Relaxed surfaces of Sc8Si5 (I4/mcm)

Miller indices refer to the conventional cell with roughly a = 7.0 Å, c = 20.6 Å. A slab's termination, or an adsorbate's site, needn't be the most stable one. Unless it was free, the lattice is the bulk crystal's, which may come from another functional.

A (001) slab with Si2 beyond the crystal's formula (16 Sc and 12 Si atoms), relaxed in r2SCAN:
28
Lattice="7.0319 0 0 0 7.0319 0 0 0 25.167" pbc="T T F"
Si 0 0 7.852
Si 3.516 3.516 7.852
Sc 4.794 1.278 8.708
Sc 1.278 2.238 8.708
Sc 5.754 4.794 8.708
Sc 2.238 5.754 8.708
Sc 0 0 10.618
Si 2.671 0.845 10.64
Si 6.187 2.671 10.64
Sc 3.516 3.516 10.618
Si 0.845 4.361 10.64
Si 4.361 6.187 10.64
Sc 4.756 1.24 12.584
Sc 1.24 2.276 12.584
Sc 5.792 4.756 12.584
Sc 2.276 5.792 12.584
Sc 0 0 14.549
Si 2.671 0.845 14.527
Si 6.187 2.671 14.527
Sc 3.516 3.516 14.549
Si 0.845 4.361 14.527
Si 4.361 6.187 14.527
Sc 4.794 1.278 16.459
Sc 1.278 2.238 16.459
Sc 5.754 4.794 16.459
Sc 2.238 5.754 16.459
Si 0 0 17.315
Si 3.516 3.516 17.315

A (001) slab with Si2 beyond the crystal's formula (32 Sc and 22 Si atoms), relaxed in r2SCAN:
54
Lattice="7.0319 0 0 0 14.0638 0 0 0 25.167" pbc="T T F"
Si 7.024 0.044 7.862
Si 0.007 6.988 7.862
Si 3.516 10.548 7.871
Sc 1.274 9.275 8.748
Sc 5.758 11.821 8.748
Sc 4.813 1.212 8.811
Sc 1.197 2.228 8.821
Sc 5.835 4.804 8.821
Sc 2.219 5.819 8.811
Sc 4.79 8.305 8.761
Sc 2.242 12.791 8.761
Si 2.665 0.87 10.627
Si 6.155 2.663 10.636
Sc 3.516 3.516 10.636
Si 0.877 4.369 10.636
Si 4.367 6.162 10.627
Sc 3.516 10.548 10.633
Sc 0.006 7.046 10.676
Si 2.663 7.885 10.657
Si 6.186 9.696 10.656
Si 0.846 11.4 10.656
Si 4.369 13.211 10.657
Sc 7.026 14.05 10.676
Sc 4.731 1.231 12.579
Sc 1.233 2.297 12.567
Sc 5.799 4.735 12.567
Sc 2.301 5.801 12.579
Sc 4.731 8.263 12.588
Sc 1.233 9.329 12.6
Sc 5.799 11.767 12.6
Sc 2.301 12.833 12.588
Sc 0.006 0.014 14.491
Si 2.663 0.853 14.51
Si 6.186 2.664 14.511
Sc 3.516 3.516 14.534
Si 0.846 4.368 14.511
Si 4.369 6.179 14.51
Sc 7.026 7.018 14.491
Si 2.665 7.902 14.54
Si 6.155 9.695 14.531
Sc 3.516 10.548 14.531
Si 0.877 11.401 14.531
Si 4.367 13.194 14.54
Sc 1.197 9.26 16.346
Sc 5.835 11.836 16.346
Sc 4.79 1.273 16.406
Sc 1.274 2.243 16.419
Sc 5.758 4.789 16.419
Sc 2.242 5.759 16.406
Sc 4.813 8.244 16.356
Sc 2.219 12.851 16.356
Si 3.516 3.516 17.296
Si 7.024 7.076 17.305
Si 0.007 14.02 17.305

A (001) slab (16 Sc and 10 Si atoms), relaxed in r2SCAN:
26
Lattice="7.0319 0 0 0 7.0319 0 0 0 25.167" pbc="T T F"
Si 0 0 7.859
Sc 2.215 1.199 8.839
Sc 5.833 2.215 8.839
Sc 1.199 4.817 8.839
Sc 4.817 5.833 8.839
Si 4.373 0.874 10.64
Si 0.874 2.659 10.64
Sc 3.516 3.516 10.621
Si 6.158 4.373 10.64
Si 2.659 6.158 10.64
Sc 0 0 10.742
Sc 2.314 1.241 12.584
Sc 5.791 2.314 12.584
Sc 1.241 4.718 12.584
Sc 4.718 5.791 12.584
Sc 0 0 14.425
Si 4.373 0.874 14.527
Si 0.874 2.659 14.527
Sc 3.516 3.516 14.546
Si 6.158 4.373 14.527
Si 2.659 6.158 14.527
Sc 2.215 1.199 16.328
Sc 5.833 2.215 16.328
Sc 1.199 4.817 16.328
Sc 4.817 5.833 16.328
Si 0 0 17.308

A (001) slab with Sc8Si3 beyond the crystal's formula (64 Sc and 38 Si atoms, net moment 18.7 μB), relaxed in r2SCAN:
102
Lattice="7.0319 0 0 0 14.0638 0 0 0 35.4341" pbc="T T F"
Si 0 0 7.861
Sc 4.807 1.202 8.806
Sc 1.172 2.263 8.796
Sc 2.287 5.821 8.845
Sc 4.744 8.242 8.845
Sc 1.205 9.293 8.85
Sc 5.86 11.801 8.796
Sc 2.225 12.862 8.806
Sc 5.827 4.771 8.85
Si 2.655 0.88 10.621
Si 6.155 2.665 10.643
Si 0.876 4.392 10.632
Si 4.385 6.16 10.635
Si 2.647 7.903 10.635
Si 6.155 9.672 10.631
Si 0.877 11.399 10.643
Si 4.377 13.184 10.621
Sc 0 0 10.677
Sc 3.516 3.517 10.659
Sc 0 7.032 10.706
Sc 3.516 10.546 10.658
Sc 4.733 1.222 12.577
Sc 1.229 2.296 12.581
Sc 5.808 4.734 12.584
Sc 2.299 5.802 12.585
Sc 4.733 8.262 12.584
Sc 1.224 9.33 12.584
Sc 5.803 11.767 12.581
Sc 2.299 12.842 12.576
Sc 0 0 14.519
Si 2.64 0.876 14.522
Si 6.157 2.637 14.525
Sc 3.518 3.517 14.538
Si 0.877 4.39 14.525
Si 4.392 6.156 14.527
Sc 0 7.032 14.521
Si 2.639 7.908 14.528
Si 6.155 9.674 14.525
Sc 3.514 10.546 14.539
Si 0.875 11.427 14.524
Si 4.392 13.187 14.522
Sc 4.706 1.187 16.37
Sc 1.191 2.322 16.369
Sc 5.846 4.707 16.368
Sc 2.322 5.842 16.367
Sc 4.709 8.221 16.368
Sc 1.185 9.358 16.368
Sc 5.842 11.74 16.369
Sc 2.326 12.877 16.371
Si 0.001 0 17.718
Si 3.516 3.516 17.715
Si -0.001 7.032 17.719
Si 3.515 10.548 17.716
Sc 2.331 1.19 19.066
Sc 5.839 2.327 19.066
Sc 1.194 4.706 19.067
Sc 4.702 5.841 19.066
Sc 2.325 8.226 19.065
Sc 5.842 9.361 19.064
Sc 1.19 11.734 19.063
Sc 4.706 12.871 19.065
Sc 0.002 0.001 20.895
Si 4.393 0.874 20.909
Si 0.876 2.64 20.906
Sc 3.516 3.516 20.913
Si 6.156 4.391 20.907
Si 2.639 6.158 20.909
Sc 7.03 7.031 20.896
Si 4.391 7.911 20.909
Si 0.876 9.672 20.912
Sc 3.516 10.548 20.915
Si 6.156 11.424 20.912
Si 2.641 13.185 20.91
Sc 2.292 1.218 22.85
Sc 5.815 2.286 22.85
Sc 1.217 4.746 22.849
Sc 4.74 5.814 22.85
Sc 2.287 8.251 22.853
Sc 5.815 9.326 22.857
Sc 1.217 11.77 22.858
Sc 4.745 12.845 22.853
Sc 3.516 3.516 24.729
Sc 0 0.001 24.776
Si 4.393 0.876 24.803
Si 0.869 2.644 24.8
Si 6.163 4.388 24.799
Si 2.639 6.156 24.802
Sc 0 7.031 24.775
Si 4.393 7.883 24.791
Si 0.861 9.668 24.813
Sc 3.516 10.548 24.757
Si 6.171 11.427 24.813
Si 2.639 13.213 24.791
Sc 2.311 1.255 26.584
Sc 5.804 2.306 26.589
Sc 1.229 4.727 26.589
Sc 4.721 5.777 26.584
Sc 2.344 8.285 26.638
Sc 5.741 9.346 26.628
Sc 1.291 11.75 26.628
Sc 4.688 12.81 26.638
Si 3.516 10.548 27.573

A (001) slab with Sc2Si4 beyond the crystal's formula (34 Sc and 24 Si atoms, net moment 4.6 μB), relaxed in r2SCAN:
58
Lattice="7.0319 0 0 0 14.0638 0 0 0 27.8455" pbc="T T F"
Sc 2.315 1.202 7.827
Si 0.12 0.088 9.068
Si 3.435 3.394 9.078
Si 7.029 6.999 9.18
Si 3.545 10.556 9.175
Sc 4.797 8.295 10.049
Sc 1.284 9.264 10.047
Sc 5.769 11.848 10.036
Sc 4.789 1.219 10.091
Sc 5.746 4.768 10.052
Sc 2.211 5.719 10.06
Sc 2.338 12.822 10.091
Sc 1.22 2.293 10.269
Sc 3.542 10.536 11.942
Si 0.865 11.4 11.945
Si 2.682 0.847 12.044
Si 6.134 2.68 12.007
Sc 3.5 3.513 11.966
Si 0.817 4.395 12.021
Si 4.356 6.163 11.955
Sc 0.001 7.033 11.955
Si 2.669 7.866 11.963
Si 6.2 9.7 11.957
Si 4.403 13.209 11.993
Sc 0.014 14.054 11.956
Sc 4.745 1.242 13.941
Sc 1.208 2.296 13.935
Sc 5.776 4.759 13.945
Sc 2.281 5.81 13.939
Sc 4.751 8.254 13.907
Sc 1.255 9.305 13.901
Sc 5.824 11.767 13.91
Sc 2.287 12.821 13.905
Si 6.215 9.669 15.824
Si 0.898 11.384 15.839
Si 4.35 13.216 15.801
Sc 7.018 0.01 15.889
Si 2.629 0.855 15.852
Si 6.167 2.664 15.901
Sc 3.489 3.528 15.904
Si 0.832 4.364 15.888
Si 4.362 6.198 15.883
Sc -0.001 7.031 15.891
Si 2.676 7.901 15.89
Sc 3.532 10.551 15.879
Sc 5.812 11.77 17.576
Sc 4.694 1.242 17.754
Sc 1.263 2.216 17.809
Sc 5.748 4.8 17.798
Sc 2.235 5.768 17.796
Sc 4.821 8.345 17.785
Sc 1.286 9.296 17.794
Sc 2.242 12.845 17.755
Si 3.487 3.508 18.671
Si 0.003 7.065 18.666
Si 3.597 10.67 18.767
Si 6.912 13.975 18.778
Sc 4.717 12.862 20.019

A (001) slab with Sc8Si3 beyond the crystal's formula (32 Sc and 18 Si atoms, net moment 9.7 μB), relaxed in r2SCAN:
50
Lattice="7.0319 0 0 0 7.0319 0 0 0 32.7556" pbc="T T F"
Sc 2.299 1.217 7.514
Sc 5.815 2.299 7.514
Sc 1.217 4.732 7.514
Sc 4.732 5.815 7.514
Sc 0 0 9.348
Si 4.391 0.875 9.293
Si 0.875 2.641 9.293
Sc 3.516 3.516 9.348
Si 6.157 4.391 9.293
Si 2.641 6.157 9.293
Sc 2.295 1.221 11.246
Sc 5.811 2.295 11.246
Sc 1.221 4.737 11.246
Sc 4.737 5.811 11.246
Sc 0 0 13.186
Si 4.392 0.877 13.186
Si 0.877 2.639 13.186
Sc 3.516 3.516 13.186
Si 6.155 4.392 13.186
Si 2.639 6.155 13.186
Sc 2.326 1.19 15.028
Sc 5.842 2.326 15.028
Sc 1.19 4.706 15.028
Sc 4.706 5.842 15.028
Si 0 0 16.378
Si 3.516 3.516 16.378
Sc 4.706 1.19 17.728
Sc 1.19 2.326 17.728
Sc 5.842 4.706 17.728
Sc 2.326 5.842 17.728
Sc 0 0 19.569
Si 2.639 0.877 19.57
Si 6.155 2.639 19.57
Sc 3.516 3.516 19.569
Si 0.877 4.392 19.57
Si 4.392 6.155 19.57
Sc 4.737 1.221 21.51
Sc 1.221 2.295 21.51
Sc 5.811 4.737 21.51
Sc 2.295 5.811 21.51
Sc 0 0 23.408
Sc 3.516 3.516 23.408
Si 2.641 0.875 23.462
Si 6.157 2.641 23.462
Si 0.875 4.391 23.462
Si 4.391 6.157 23.462
Sc 4.732 1.217 25.242
Sc 1.217 2.299 25.242
Sc 5.815 4.732 25.242
Sc 2.299 5.815 25.242
